Relaxed structures from a DFT study of the aqueous oxidation of the Si-H bond of Si(NH2)3-H (a cluster model of hydrogen-rich nitride or polysilazane) by H2O2; 3 further explicit waters, multistep oxidation

They can include metastable forms and fragments. Learned potentials proposed many of the starting structures.

The reactants' complex (15 H, 3 N, 5 O and 1 Si atoms, singlet), relaxed in B3LYP-D4 in a continuum of water:
24
pbc="F F F"
N -1.264 0.506 1.399
Si -1.316 -1.067 0.658
N -2.082 -0.78 -0.875
N 0.289 -1.666 0.504
H -2.016 -2.083 1.485
O 1.792 1.876 0.636
O 0.469 2.389 0.373
O 1.868 -0.268 2.509
O -0.308 0.42 -2.696
O 2.199 0.6 -1.67
H -0.937 0.511 2.368
H -2.14 1.033 1.365
H -2.902 -0.169 -0.864
H -2.321 -1.615 -1.414
H 0.887 -1.277 -0.228
H 0.42 -2.676 0.553
H 1.999 1.375 -0.207
H -0.137 1.661 0.721
H 1.874 0.557 1.979
H 1.341 -0.872 1.937
H -0.946 0.033 -2.033
H -0.624 1.323 -2.851
H 2.563 -0.295 -1.595
H 1.289 0.486 -2.054

The products' complex (15 H, 3 N, 5 O and 1 Si atoms, singlet), relaxed in B3LYP-D4 in a continuum of water:
24
pbc="F F F"
N -1.926 -0.162 1.001
Si -0.106 0.551 0.623
N 1.68 1.436 0.286
N -0.794 1.525 -0.66
H 1.993 -1.338 0.658
O -0.625 -2.561 -1.293
O 0.497 -0.905 0.338
O -1.171 -0.296 -2.868
O -0.138 1.147 2.198
O 2.935 -1.629 0.893
H -2.32 -0.645 0.188
H -1.873 -0.856 1.751
H 1.708 2.45 0.435
H 2.41 1.025 0.876
H -1.404 -2.931 -0.853
H -1.771 1.804 -0.581
H -0.204 -1.928 -0.61
H -1.037 -1.156 -2.409
H 1.978 1.27 -0.68
H -0.264 2.316 -1.022
H -2.612 0.539 1.297
H -1.02 0.366 -2.148
H 3.415 -1.621 0.052
H 0.649 1.599 2.529

An intermediate (15 H, 3 N, 5 O and 1 Si atoms, singlet), relaxed in B3LYP-D4 in a continuum of water:
24
pbc="F F F"
N -0.88 -0.911 -2.486
Si -0.48 -0.83 -0.812
N -2.281 -1.682 -0.384
N -0.926 0.51 0.234
H 0.114 -2.012 -0.129
O 1.345 0.976 -1.747
O 1.214 -0.3 -1.051
O 2.49 -0.021 1.413
O 2.386 2.488 0.304
O 0.045 -0.098 2.779
H -0.267 -0.48 -3.173
H -1.834 -0.976 -2.831
H -2.392 -1.814 0.626
H -3.097 -1.148 -0.703
H -0.39 1.365 0.087
H -0.381 0.131 1.901
H 2.48 1.682 0.871
H 2.103 -0.238 0.533
H -2.353 -2.611 -0.809
H -1.912 0.761 0.3
H 1.715 3.03 0.746
H 1.702 1.57 -1.035
H 1.713 -0.063 2.018
H -0.115 0.672 3.345

An intermediate (15 H, 3 N, 5 O and 1 Si atoms, singlet), relaxed in B3LYP-D4 in a continuum of water:
24
pbc="F F F"
N -1.851 -0.715 -0.356
Si -0.3 -1.03 0.346
N 0.579 -0.772 -1.373
N -1.143 -1.285 2.123
H 0.239 -2.409 0.422
O 1.597 0.945 0.433
O 0.568 0.178 1.135
O 3.385 -0.822 -0.206
O -2.22 2.19 -0.312
O 0.417 2.797 -0.919
H -2.702 -0.999 0.125
H -1.984 -0.8 -1.363
H 1.595 -0.915 -1.282
H 0.454 0.164 -1.772
H -1.776 -2.093 2.13
H -1.687 -0.476 2.444
H 0.728 3.64 -0.559
H -1.303 2.485 -0.526
H 0.237 -1.449 -2.063
H -0.434 -1.463 2.842
H 4.091 -0.379 -0.7
H 2.758 -0.078 0.087
H 0.891 2.077 -0.368
H -2.138 1.21 -0.287

An intermediate (15 H, 3 N, 5 O and 1 Si atoms, singlet), relaxed in B3LYP-D4 in a continuum of water:
24
pbc="F F F"
N -1.37 -1.142 0.713
Si -0.603 0.227 -0.199
N 0.306 1.689 -1.141
N -1.803 0.097 -1.799
H -1.515 1.244 0.426
O 1.686 -0.46 -1.651
O 0.498 -0.929 -0.919
O -0.333 -0.911 3.177
O 0.696 0.635 1.227
O 3.079 0.021 0.359
H -1.205 -2.077 0.337
H -2.382 -1.026 0.8
H -0.276 2.2 -1.808
H 0.699 2.377 -0.494
H -1.293 0.089 -2.688
H -2.488 0.857 -1.852
H 3.433 -0.805 0.721
H 0.464 0.149 2.063
H 1.086 1.212 -1.644
H -2.337 -0.776 -1.771
H -0.797 -1.139 2.295
H 0.222 -1.678 3.386
H 2.58 -0.235 -0.543
H 1.653 0.382 1.004

An intermediate (15 H, 3 N, 5 O and 1 Si atoms, singlet), relaxed in B3LYP-D4 in a continuum of water:
24
pbc="F F F"
N 0.044 -0.62 -2.141
Si 0.439 -0.915 -0.202
N 0.794 -1.12 1.756
N -1.281 -0.435 0.191
H 1.913 -1.097 -0.509
O -0.104 1.78 0.247
O 0.978 0.836 -0.081
O -0.517 2.407 -2.394
O 0.083 -2.624 -0.354
O 0.536 1.73 2.914
H -0.715 -1.214 -2.487
H -0.199 0.357 -2.36
H 1.755 -1.442 1.902
H 0.697 -0.236 2.279
H -1.965 -0.632 -0.539
H -1.657 -0.831 1.052
H 0.253 1.89 1.98
H -1.444 2.655 -2.528
H 0.186 -1.813 2.201
H -0.872 1.065 0.304
H 0.869 -0.85 -2.701
H -0.418 2.322 -1.414
H -0.247 1.929 3.448
H 0.872 -3.142 -0.562
